Relaxed structures from a DFT study of interstitial N at the metastable form of the coincidence interface of NiAl(110) with N-terminated wurtzite AlN(000-1)

They can include metastable forms and reference structures, such as a clean host or a free molecule. Learned potentials proposed many of the starting structures, and made any amorphous part.

A slab (Al98N45Ni54, net moment 6.8 μB), relaxed in r2SCAN with the first 38 atoms held:
197
Lattice="0 8.0993 0 -11.4542 0 0 0 0 35.63" pbc="T T F"
N -9.821 0.411 13.834
N -4.625 1.876 13.835
N -7.736 2.589 13.781
N -10.871 3.323 13.76
N -2.55 4.084 13.802
N -5.661 4.83 13.828
N -8.753 5.549 13.825
N -0.423 6.28 13.809
N -3.589 7.029 13.772
N -6.723 7.764 13.758
N -1.492 1.144 13.863
Al -2.197 5.852 14.303
Al -3.248 0.661 14.429
Al -6.376 1.395 14.372
Al -9.485 2.189 14.405
Al -10.5 5.042 14.375
Al -5.342 6.616 14.374
Al -1.157 2.929 14.454
Al -4.289 3.638 14.496
Al -7.391 4.315 14.469
Al -8.442 7.317 14.474
Al -0.1 8.026 14.504
Ni -9.312 3.598 16.742
Ni -6.408 7.71 16.663
Ni -3.569 7.716 16.778
Al -7.868 1.613 16.922
Al -4.984 1.639 16.898
Al -2.144 1.629 16.937
Ni -6.478 3.649 16.888
Ni -0.73 3.635 16.87
Ni -3.63 3.664 16.94
Ni -9.245 7.667 16.92
Al -10.753 1.602 16.951
Al -10.72 5.675 17.004
Al -7.865 5.667 16.959
Al -5.024 5.658 16.972
Al -2.141 5.668 17.018
Ni -0.677 7.699 16.954
N -6.367 1.45 6.546
N -4.283 3.671 6.541
N -10.532 5.139 6.515
N -0.119 8.079 6.5
N -3.243 0.728 6.624
N -9.49 2.199 6.629
N -1.164 2.924 6.631
N -7.407 4.399 6.618
N -2.197 5.879 6.639
N -5.324 6.611 6.552
N -8.446 7.353 6.626
Al -9.89 0.412 6.948
Al -1.443 1.11 6.947
Al -4.662 1.942 6.921
Al -5.611 4.864 6.918
Al -0.391 6.337 6.904
Al -6.646 7.802 6.928
Al -7.696 2.594 6.961
Al -10.859 3.439 6.965
Al -2.588 4.093 6.973
Al -8.841 5.564 6.952
Al -3.629 7.045 6.976
N -9.813 0.405 8.892
N -1.506 1.153 8.892
N -4.601 1.864 8.894
N -7.754 2.627 8.901
N -10.869 3.333 8.91
N -2.522 4.093 8.911
N -5.671 4.809 8.892
N -8.77 5.562 8.895
N -0.459 6.295 8.902
N -3.558 7.034 8.92
N -6.716 7.764 8.903
Al -3.238 0.702 9.441
Al -6.358 1.427 9.38
Al -9.488 2.158 9.433
Al -1.162 2.898 9.439
Al -4.287 3.633 9.395
Al -7.402 4.382 9.434
Al -10.53 5.114 9.389
Al -2.183 5.85 9.442
Al -5.333 6.575 9.38
Al -8.447 7.32 9.43
Al -0.121 8.058 9.394
N -6.363 1.452 11.326
N -9.49 2.177 11.346
N -4.291 3.659 11.337
N -10.521 5.129 11.338
N -5.331 6.599 11.326
N -8.465 7.338 11.348
N -0.123 8.087 11.344
N -3.239 0.723 11.365
N -1.17 2.917 11.353
N -7.407 4.394 11.354
N -2.197 5.866 11.37
Al -6.712 7.788 11.837
Al -9.833 0.425 11.903
Al -1.493 1.164 11.92
Al -4.625 1.906 11.886
Al -7.742 2.629 11.862
Al -10.872 3.365 11.855
Al -2.551 4.099 11.882
Al -5.661 4.844 11.888
Al -8.776 5.579 11.893
Al -0.437 6.321 11.872
Al -3.59 7.057 11.851
Al -10.718 3.633 18.891
Al -7.886 3.632 18.89
Al -5.026 3.645 18.93
Al -2.143 3.646 18.924
Al -10.716 7.69 18.94
Al -7.837 7.692 18.893
Al -5.022 7.704 18.855
Al -2.167 7.701 18.912
Ni -9.287 1.592 18.953
Ni -6.434 1.633 18.953
Ni -3.595 1.636 18.977
Ni -0.717 1.615 18.977
Ni -9.271 5.665 18.991
Ni -6.448 5.654 18.997
Ni -3.605 5.678 18.97
Ni -0.698 5.669 18.974
Ni -9.3 3.64 20.928
Ni -0.702 3.64 20.937
Ni -6.437 7.693 20.93
Ni -3.588 7.698 20.935
Al -10.727 1.615 20.969
Al -7.87 1.615 20.968
Al -5.015 1.617 20.971
Al -2.147 1.618 20.974
Ni -6.447 3.643 20.963
Ni -3.582 3.645 20.964
Al -10.732 5.668 20.981
Al -7.872 5.668 20.988
Al -5.007 5.673 20.979
Al -2.143 5.672 20.974
Ni -9.291 7.69 20.97
Ni -0.713 7.696 20.963
Ni -9.305 1.618 22.991
Ni -6.442 1.628 22.984
Ni -3.581 1.621 22.987
Ni -0.704 1.617 22.986
Al -10.727 3.644 22.987
Al -7.887 3.64 22.98
Al -5.012 3.643 22.988
Al -2.131 3.644 22.976
Ni -9.314 5.669 22.999
Ni -6.439 5.656 22.979
Ni -3.566 5.666 22.991
Ni -0.711 5.67 23.01
Al -10.728 7.694 23.007
Al -7.867 7.696 22.999
Al -5.019 7.694 22.986
Al -2.142 7.693 22.997
Al -10.725 1.623 25.009
Al -7.867 1.618 24.992
Al -5.032 1.617 25.012
Al -2.142 1.615 24.983
Ni -6.476 3.646 25.018
Ni -3.563 3.643 24.987
Ni -0.697 3.643 25.024
Al -10.746 5.672 25.022
Al -7.866 5.675 24.969
Al -5.009 5.672 24.986
Al -2.131 5.674 25.028
Ni -3.599 7.698 25.018
Ni -9.292 3.655 25.058
Ni -9.287 7.695 25.084
Ni -6.458 7.698 25.061
Ni -0.677 7.698 25.069
Ni -9.282 1.638 26.945
Ni -9.283 5.663 26.919
Ni -6.448 5.656 26.935
Ni -6.505 1.631 27.032
Ni -3.57 1.608 26.972
Ni -0.715 1.652 26.982
Al -4.996 3.633 26.956
Al -2.168 3.656 27.016
Ni -3.613 5.678 26.999
Al -2.158 7.684 26.983
Al -10.681 3.644 27.113
Ni -0.654 5.641 27.105
Al -10.688 7.716 27.143
Al -5.074 7.701 27.09
Al -7.896 3.633 27.176
Al -7.859 7.672 27.18
Ni -7.869 5.469 28.848
Ni -6.227 3.634 28.889
Ni -3.614 3.637 28.925
Ni -0.769 3.622 28.927
Ni -3.555 7.676 28.909
Al -10.799 1.53 29.023
Al -4.998 1.57 29.03
Ni -1.06 7.655 29.015
Al -2.219 1.659 29.15
Al -2.236 5.596 29.147
Al -5.1 5.721 29.055
Al -10.409 5.899 29.068
N -10.632 7.773 29.154

A slab (Al98N45Ni54, net moment 6.8 μB), relaxed in r2SCAN with the first 38 atoms held:
197
Lattice="0 8.0993 0 -11.4542 0 0 0 0 35.63" pbc="T T F"
N -9.821 0.411 13.834
N -4.625 1.876 13.835
N -7.736 2.589 13.781
N -10.871 3.323 13.76
N -2.55 4.084 13.802
N -5.661 4.83 13.828
N -8.753 5.549 13.825
N -0.423 6.28 13.809
N -3.589 7.029 13.772
N -6.723 7.764 13.758
N -1.492 1.144 13.863
Al -2.197 5.852 14.303
Al -3.248 0.661 14.429
Al -6.376 1.395 14.372
Al -9.485 2.189 14.405
Al -10.5 5.042 14.375
Al -5.342 6.616 14.374
Al -1.157 2.929 14.454
Al -4.289 3.638 14.496
Al -7.391 4.315 14.469
Al -8.442 7.317 14.474
Al -0.1 8.026 14.504
Ni -9.312 3.598 16.742
Ni -6.408 7.71 16.663
Ni -3.569 7.716 16.778
Al -7.868 1.613 16.922
Al -4.984 1.639 16.898
Al -2.144 1.629 16.937
Ni -6.478 3.649 16.888
Ni -0.73 3.635 16.87
Ni -3.63 3.664 16.94
Ni -9.245 7.667 16.92
Al -10.753 1.602 16.951
Al -10.72 5.675 17.004
Al -7.865 5.667 16.959
Al -5.024 5.658 16.972
Al -2.141 5.668 17.018
Ni -0.677 7.699 16.954
N -6.366 1.45 6.545
N -4.283 3.671 6.541
N -10.532 5.139 6.515
N -0.119 8.079 6.5
N -3.243 0.728 6.623
N -9.49 2.199 6.629
N -1.164 2.924 6.631
N -7.407 4.399 6.618
N -2.197 5.879 6.639
N -5.324 6.611 6.552
N -8.446 7.353 6.625
Al -9.89 0.412 6.948
Al -1.443 1.11 6.947
Al -4.662 1.942 6.921
Al -5.611 4.864 6.919
Al -0.391 6.337 6.904
Al -6.646 7.802 6.928
Al -7.696 2.593 6.961
Al -10.859 3.439 6.965
Al -2.588 4.093 6.974
Al -8.841 5.564 6.952
Al -3.629 7.045 6.976
N -9.813 0.405 8.892
N -1.506 1.153 8.892
N -4.601 1.864 8.894
N -7.754 2.628 8.901
N -10.869 3.333 8.91
N -2.522 4.093 8.912
N -5.671 4.809 8.892
N -8.77 5.562 8.896
N -0.459 6.295 8.902
N -3.558 7.034 8.92
N -6.716 7.764 8.903
Al -3.238 0.702 9.441
Al -6.358 1.428 9.38
Al -9.488 2.158 9.433
Al -1.162 2.898 9.439
Al -4.287 3.633 9.395
Al -7.402 4.382 9.434
Al -10.53 5.114 9.389
Al -2.183 5.85 9.442
Al -5.333 6.575 9.38
Al -8.447 7.32 9.43
Al -0.121 8.058 9.394
N -6.363 1.452 11.326
N -9.49 2.177 11.346
N -4.291 3.659 11.337
N -10.521 5.129 11.338
N -5.331 6.599 11.326
N -8.465 7.338 11.348
N -0.123 8.087 11.344
N -3.239 0.724 11.365
N -1.17 2.917 11.353
N -7.407 4.394 11.354
N -2.197 5.866 11.37
Al -6.712 7.788 11.837
Al -9.833 0.425 11.903
Al -1.493 1.164 11.92
Al -4.625 1.907 11.886
Al -7.742 2.629 11.862
Al -10.872 3.365 11.855
Al -2.551 4.099 11.882
Al -5.661 4.844 11.888
Al -8.776 5.579 11.893
Al -0.437 6.321 11.871
Al -3.59 7.057 11.851
Al -10.715 3.632 18.893
Al -7.887 3.632 18.891
Al -5.026 3.644 18.933
Al -2.144 3.645 18.929
Al -10.715 7.692 18.939
Al -7.835 7.695 18.889
Al -5.023 7.705 18.851
Al -2.168 7.702 18.911
Ni -9.284 1.592 18.957
Ni -6.435 1.635 18.957
Ni -3.597 1.637 18.982
Ni -0.717 1.615 18.982
Ni -9.269 5.667 18.983
Ni -6.448 5.654 18.99
Ni -3.607 5.677 18.97
Ni -0.698 5.67 18.972
Ni -9.293 3.644 20.931
Ni -0.697 3.642 20.942
Ni -6.437 7.692 20.922
Ni -3.597 7.7 20.929
Al -10.718 1.619 20.974
Al -7.869 1.617 20.978
Al -5.023 1.619 20.979
Al -2.147 1.62 20.977
Ni -6.455 3.642 20.97
Ni -3.586 3.643 20.975
Al -10.726 5.666 20.971
Al -7.87 5.668 20.981
Al -5.012 5.67 20.975
Al -2.146 5.671 20.968
Ni -9.283 7.696 20.964
Ni -0.71 7.696 20.958
Ni -9.295 1.594 23.019
Ni -6.454 1.625 23.009
Ni -3.589 1.626 22.99
Ni -0.69 1.617 22.986
Al -10.71 3.641 22.998
Al -7.894 3.637 23.003
Al -5.032 3.639 23
Al -2.119 3.643 22.984
Ni -9.304 5.678 22.98
Ni -6.444 5.653 22.971
Ni -3.579 5.657 22.98
Ni -0.701 5.672 22.982
Al -10.721 7.69 22.992
Al -7.857 7.69 22.998
Al -5.024 7.694 22.985
Al -2.153 7.694 22.973
Al -10.719 1.612 25.021
Al -7.871 1.609 25.037
Al -5.037 1.623 25.025
Al -2.14 1.62 24.966
Ni -3.578 3.638 24.98
Al -10.732 5.663 25.002
Al -7.865 5.671 24.968
Al -5.009 5.67 24.982
Al -2.144 5.664 24.981
Ni -3.593 7.701 25.008
Ni -0.701 7.689 25.005
Ni -9.284 3.625 25.121
Ni -6.511 3.645 25.07
Ni -0.65 3.644 25.052
Ni -9.282 7.681 25.076
Ni -6.444 7.704 25.066
Ni -6.423 5.67 26.913
Ni -9.268 5.815 26.896
Ni -9.317 1.576 27.004
Ni -3.554 1.591 26.971
Ni -0.739 1.622 26.962
Al -4.991 3.644 26.972
Al -2.179 3.639 26.968
Ni -0.738 5.64 27.006
Ni -3.581 5.685 26.998
Al -2.131 7.683 26.971
Ni -6.486 1.658 27.066
Al -10.724 7.693 27.098
Al -5.057 7.7 27.088
Al -10.643 3.645 27.221
Al -7.831 7.72 27.217
Al -7.965 3.602 27.357
N -9.295 4.693 28.479
Ni -3.571 3.606 28.917
Ni -0.916 3.581 28.898
Ni -7.679 5.482 28.861
Ni -0.799 7.604 28.93
Ni -3.498 7.653 28.885
Al -10.893 1.54 28.991
Al -4.947 1.532 29.044
Ni -6.126 3.592 28.957
Al -10.859 5.581 29.076
Al -5.071 5.728 29.059
Al -2.179 1.555 29.172
Al -2.22 5.617 29.165

A slab (Al98N45Ni54, net moment 6.8 μB), relaxed in r2SCAN with the first 38 atoms held:
197
Lattice="0 8.0993 0 -11.4542 0 0 0 0 35.63" pbc="T T F"
N -9.821 0.411 13.834
N -4.625 1.876 13.835
N -7.736 2.589 13.781
N -10.871 3.323 13.76
N -2.55 4.084 13.802
N -5.661 4.83 13.828
N -8.753 5.549 13.825
N -0.423 6.28 13.809
N -3.589 7.029 13.772
N -6.723 7.764 13.758
N -1.492 1.144 13.863
Al -2.197 5.852 14.303
Al -3.248 0.661 14.429
Al -6.376 1.395 14.372
Al -9.485 2.189 14.405
Al -10.5 5.042 14.375
Al -5.342 6.616 14.374
Al -1.157 2.929 14.454
Al -4.289 3.638 14.496
Al -7.391 4.315 14.469
Al -8.442 7.317 14.474
Al -0.1 8.026 14.504
Ni -9.312 3.598 16.742
Ni -6.408 7.71 16.663
Ni -3.569 7.716 16.778
Al -7.868 1.613 16.922
Al -4.984 1.639 16.898
Al -2.144 1.629 16.937
Ni -6.478 3.649 16.888
Ni -0.73 3.635 16.87
Ni -3.63 3.664 16.94
Ni -9.245 7.667 16.92
Al -10.753 1.602 16.951
Al -10.72 5.675 17.004
Al -7.865 5.667 16.959
Al -5.024 5.658 16.972
Al -2.141 5.668 17.018
Ni -0.677 7.699 16.954
N -6.367 1.45 6.546
N -4.283 3.671 6.541
N -10.532 5.139 6.515
N -0.119 8.079 6.5
N -3.243 0.728 6.624
N -9.49 2.199 6.629
N -1.165 2.924 6.631
N -7.407 4.399 6.619
N -2.197 5.879 6.639
N -5.324 6.611 6.552
N -8.447 7.353 6.626
Al -9.891 0.412 6.948
Al -1.443 1.11 6.947
Al -4.662 1.942 6.921
Al -5.611 4.864 6.919
Al -0.391 6.337 6.904
Al -6.647 7.802 6.928
Al -7.696 2.593 6.962
Al -10.859 3.439 6.965
Al -2.588 4.093 6.973
Al -8.842 5.564 6.952
Al -3.629 7.044 6.976
N -9.813 0.405 8.892
N -1.506 1.153 8.892
N -4.601 1.864 8.894
N -7.755 2.628 8.901
N -10.869 3.333 8.91
N -2.522 4.093 8.911
N -5.671 4.809 8.892
N -8.77 5.562 8.895
N -0.459 6.295 8.902
N -3.558 7.034 8.92
N -6.716 7.764 8.903
Al -3.238 0.702 9.441
Al -6.358 1.427 9.38
Al -9.488 2.158 9.433
Al -1.162 2.898 9.439
Al -4.287 3.632 9.395
Al -7.402 4.382 9.434
Al -10.53 5.114 9.389
Al -2.183 5.85 9.441
Al -5.333 6.575 9.38
Al -8.447 7.32 9.43
Al -0.121 8.058 9.394
N -6.363 1.452 11.326
N -9.49 2.177 11.346
N -4.291 3.659 11.337
N -10.521 5.129 11.338
N -5.331 6.599 11.326
N -8.465 7.338 11.348
N -0.123 8.087 11.344
N -3.239 0.723 11.366
N -1.17 2.917 11.353
N -7.407 4.394 11.354
N -2.197 5.866 11.37
Al -6.712 7.788 11.837
Al -9.833 0.425 11.903
Al -1.493 1.164 11.92
Al -4.625 1.907 11.886
Al -7.742 2.629 11.862
Al -10.872 3.365 11.854
Al -2.551 4.099 11.882
Al -5.661 4.844 11.888
Al -8.776 5.579 11.894
Al -0.437 6.321 11.871
Al -3.59 7.057 11.851
Al -10.715 3.633 18.89
Al -7.885 3.631 18.89
Al -5.026 3.644 18.929
Al -2.144 3.646 18.924
Al -10.715 7.691 18.942
Al -7.833 7.693 18.892
Al -5.023 7.704 18.854
Al -2.168 7.702 18.914
Ni -9.284 1.591 18.956
Ni -6.434 1.633 18.954
Ni -3.597 1.637 18.981
Ni -0.717 1.615 18.978
Ni -9.268 5.666 18.987
Ni -6.447 5.651 18.991
Ni -3.607 5.678 18.97
Ni -0.698 5.671 18.974
Ni -9.294 3.643 20.926
Ni -0.699 3.642 20.932
Ni -6.437 7.688 20.93
Ni -3.597 7.701 20.938
Al -10.719 1.618 20.97
Al -7.864 1.616 20.975
Al -5.022 1.617 20.977
Al -2.15 1.619 20.974
Ni -6.449 3.641 20.965
Ni -3.585 3.645 20.964
Al -10.727 5.67 20.974
Al -7.868 5.669 20.985
Al -5.009 5.674 20.977
Al -2.148 5.674 20.97
Ni -9.279 7.695 20.97
Ni -0.711 7.699 20.968
Ni -9.289 1.618 23.001
Ni -3.594 1.618 22.987
Ni -0.698 1.608 22.977
Ni -6.445 1.65 23.008
Al -10.722 3.645 22.982
Al -7.886 3.649 22.988
Al -5.015 3.65 22.994
Al -2.129 3.644 22.964
Ni -9.304 5.683 22.987
Ni -6.436 5.658 22.975
Ni -3.577 5.669 22.989
Ni -0.71 5.682 22.988
Al -10.711 7.697 22.999
Al -7.852 7.702 23.009
Al -5.03 7.699 23.002
Al -2.16 7.695 22.993
Al -10.719 1.615 25.005
Al -7.861 1.631 25.025
Al -5.03 1.626 25.022
Al -2.148 1.611 24.965
Ni -3.549 3.645 24.98
Ni -0.706 3.64 25.003
Ni -6.472 3.668 25.044
Al -10.738 5.669 24.997
Al -7.874 5.674 24.965
Al -5.001 5.681 24.995
Al -2.141 5.683 25.002
Ni -0.678 7.696 25.014
Ni -9.297 3.637 25.063
Ni -9.25 7.691 25.097
Ni -6.462 7.719 25.118
Ni -3.635 7.698 25.059
Ni -0.738 1.624 26.948
Ni -6.459 5.534 26.884
Ni -9.307 5.668 26.92
Ni -9.303 1.588 26.988
Ni -3.551 1.596 26.978
Ni -6.454 1.683 27.031
Al -4.944 3.646 26.964
Al -2.155 3.661 26.996
Ni -3.566 5.729 27.038
Ni -0.697 5.678 27.023
Al -2.112 7.698 26.975
Al -10.715 3.639 27.077
Al -10.68 7.69 27.114
Al -7.958 3.594 27.235
Al -5.128 7.704 27.198
Al -7.857 7.734 27.325
N -6.622 6.74 28.445
Ni -7.96 5.52 28.845
Ni -6.202 3.67 28.871
Ni -3.552 3.738 28.942
Ni -0.802 3.68 28.902
Ni -3.44 7.738 28.897
Ni -0.764 7.713 28.918
Al -10.821 1.647 28.956
Al -4.895 1.676 29.042
Al -10.623 5.634 29.019
Al -5.061 5.799 29.094
Al -2.133 1.67 29.164
Al -2.108 5.709 29.161

A slab (Al98N45Ni54, net moment 6.8 μB), relaxed in r2SCAN with the first 38 atoms held:
197
Lattice="0 8.0993 0 -11.4542 0 0 0 0 35.63" pbc="T T F"
N -9.821 0.411 13.834
N -4.625 1.876 13.835
N -7.736 2.589 13.781
N -10.871 3.323 13.76
N -2.55 4.084 13.802
N -5.661 4.83 13.828
N -8.753 5.549 13.825
N -0.423 6.28 13.809
N -3.589 7.029 13.772
N -6.723 7.764 13.758
N -1.492 1.144 13.863
Al -2.197 5.852 14.303
Al -3.248 0.661 14.429
Al -6.376 1.395 14.372
Al -9.485 2.189 14.405
Al -10.5 5.042 14.375
Al -5.342 6.616 14.374
Al -1.157 2.929 14.454
Al -4.289 3.638 14.496
Al -7.391 4.315 14.469
Al -8.442 7.317 14.474
Al -0.1 8.026 14.504
Ni -9.312 3.598 16.742
Ni -6.408 7.71 16.663
Ni -3.569 7.716 16.778
Al -7.868 1.613 16.922
Al -4.984 1.639 16.898
Al -2.144 1.629 16.937
Ni -6.478 3.649 16.888
Ni -0.73 3.635 16.87
Ni -3.63 3.664 16.94
Ni -9.245 7.667 16.92
Al -10.753 1.602 16.951
Al -10.72 5.675 17.004
Al -7.865 5.667 16.959
Al -5.024 5.658 16.972
Al -2.141 5.668 17.018
Ni -0.677 7.699 16.954
N -6.366 1.45 6.545
N -4.283 3.671 6.541
N -10.532 5.139 6.515
N -0.119 8.079 6.5
N -3.243 0.728 6.624
N -9.49 2.199 6.629
N -1.164 2.924 6.631
N -7.407 4.399 6.618
N -2.197 5.879 6.639
N -5.324 6.611 6.551
N -8.446 7.353 6.626
Al -9.89 0.412 6.948
Al -1.443 1.11 6.947
Al -4.662 1.942 6.921
Al -5.611 4.865 6.919
Al -0.391 6.337 6.904
Al -6.646 7.802 6.928
Al -7.696 2.593 6.961
Al -10.859 3.439 6.965
Al -2.587 4.093 6.974
Al -8.842 5.564 6.952
Al -3.63 7.044 6.976
N -9.813 0.405 8.892
N -1.506 1.153 8.892
N -4.601 1.864 8.894
N -7.754 2.628 8.901
N -10.869 3.333 8.909
N -2.522 4.093 8.912
N -5.671 4.809 8.892
N -8.77 5.562 8.895
N -0.459 6.295 8.901
N -3.558 7.034 8.92
N -6.716 7.764 8.903
Al -3.238 0.702 9.441
Al -6.358 1.427 9.38
Al -9.488 2.158 9.433
Al -1.162 2.898 9.439
Al -4.287 3.632 9.395
Al -7.402 4.382 9.434
Al -10.53 5.114 9.389
Al -2.183 5.85 9.442
Al -5.333 6.575 9.38
Al -8.447 7.32 9.431
Al -0.121 8.057 9.394
N -6.363 1.452 11.326
N -9.49 2.177 11.346
N -4.291 3.659 11.337
N -10.521 5.129 11.337
N -5.331 6.599 11.325
N -8.465 7.338 11.348
N -0.123 8.087 11.344
N -3.239 0.723 11.365
N -1.17 2.917 11.353
N -7.407 4.394 11.354
N -2.197 5.866 11.37
Al -6.712 7.788 11.837
Al -9.833 0.425 11.903
Al -1.493 1.164 11.92
Al -4.625 1.906 11.886
Al -7.742 2.629 11.862
Al -10.872 3.365 11.854
Al -2.551 4.099 11.882
Al -5.661 4.844 11.888
Al -8.776 5.579 11.894
Al -0.437 6.321 11.871
Al -3.59 7.057 11.851
Ni -9.287 1.594 18.949
Ni -6.433 1.635 18.948
Al -10.718 3.635 18.892
Al -7.887 3.634 18.889
Al -5.024 3.646 18.926
Al -2.144 3.647 18.924
Al -10.716 7.69 18.942
Al -7.834 7.693 18.894
Al -5.022 7.704 18.857
Al -2.169 7.701 18.915
Ni -3.594 1.637 18.975
Ni -0.719 1.613 18.975
Ni -9.27 5.668 18.992
Ni -6.446 5.655 18.999
Ni -3.606 5.677 18.973
Ni -0.7 5.672 18.978
Ni -9.295 3.646 20.929
Ni -0.708 3.643 20.933
Ni -6.436 7.692 20.944
Ni -3.595 7.697 20.942
Al -10.726 1.619 20.963
Al -7.866 1.617 20.96
Al -5.014 1.616 20.964
Al -2.152 1.619 20.973
Ni -6.444 3.643 20.951
Ni -3.586 3.647 20.961
Al -10.729 5.669 20.982
Al -7.867 5.67 20.991
Al -5.01 5.675 20.985
Al -2.149 5.675 20.98
Ni -9.282 7.696 20.969
Ni -0.714 7.698 20.967
Ni -9.297 1.613 22.973
Ni -6.434 1.627 22.965
Ni -3.596 1.615 22.987
Ni -0.706 1.611 22.974
Al -10.729 3.639 22.98
Al -7.876 3.638 22.976
Al -5.013 3.646 22.985
Al -2.14 3.647 22.97
Ni -9.301 5.655 23.003
Ni -6.437 5.653 22.995
Ni -3.585 5.676 23.008
Ni -0.709 5.684 23.004
Al -10.714 7.692 22.999
Al -7.857 7.691 23.013
Al -5.037 7.693 23.015
Al -2.149 7.694 23.002
Al -10.726 1.616 24.994
Al -7.844 1.623 24.964
Al -5.032 1.615 25.014
Al -2.151 1.612 24.968
Ni -9.275 3.624 25.047
Ni -0.719 3.636 25.003
Ni -6.447 3.658 25.016
Ni -3.578 3.657 24.991
Al -10.731 5.661 25.005
Al -7.863 5.666 24.992
Al -5.032 5.694 25.029
Al -2.136 5.683 25.014
Ni -3.618 7.701 25.039
Ni -9.274 7.675 25.077
Ni -0.642 7.703 25.054
Ni -6.525 7.706 25.18
Ni -9.217 1.752 26.872
Ni -9.291 5.651 26.919
Ni -3.555 1.603 26.98
Ni -0.768 1.604 26.977
Ni -6.458 1.657 27.012
Al -10.722 3.627 27.036
Al -4.984 3.659 26.978
Al -2.156 3.66 26.994
Ni -6.484 5.713 27.024
Ni -3.588 5.694 27.019
Al -2.15 7.679 26.976
Ni -0.665 5.67 27.053
Al -5.082 7.716 27.148
Al -7.861 3.674 27.165
Al -10.653 7.684 27.167
Al -7.938 7.712 27.512
N -9.371 0.529 28.346
Ni -3.534 3.625 28.925
Ni -0.763 3.568 28.899
Ni -6.212 3.665 28.904
Ni -8 5.403 28.9
Ni -0.886 7.633 28.903
Ni -3.519 7.66 28.925
Al -10.782 1.547 28.987
Al -4.97 1.601 29.034
Al -10.609 5.502 29.029
Al -5.025 5.697 29.082
Al -2.167 1.586 29.167
Al -2.137 5.604 29.157
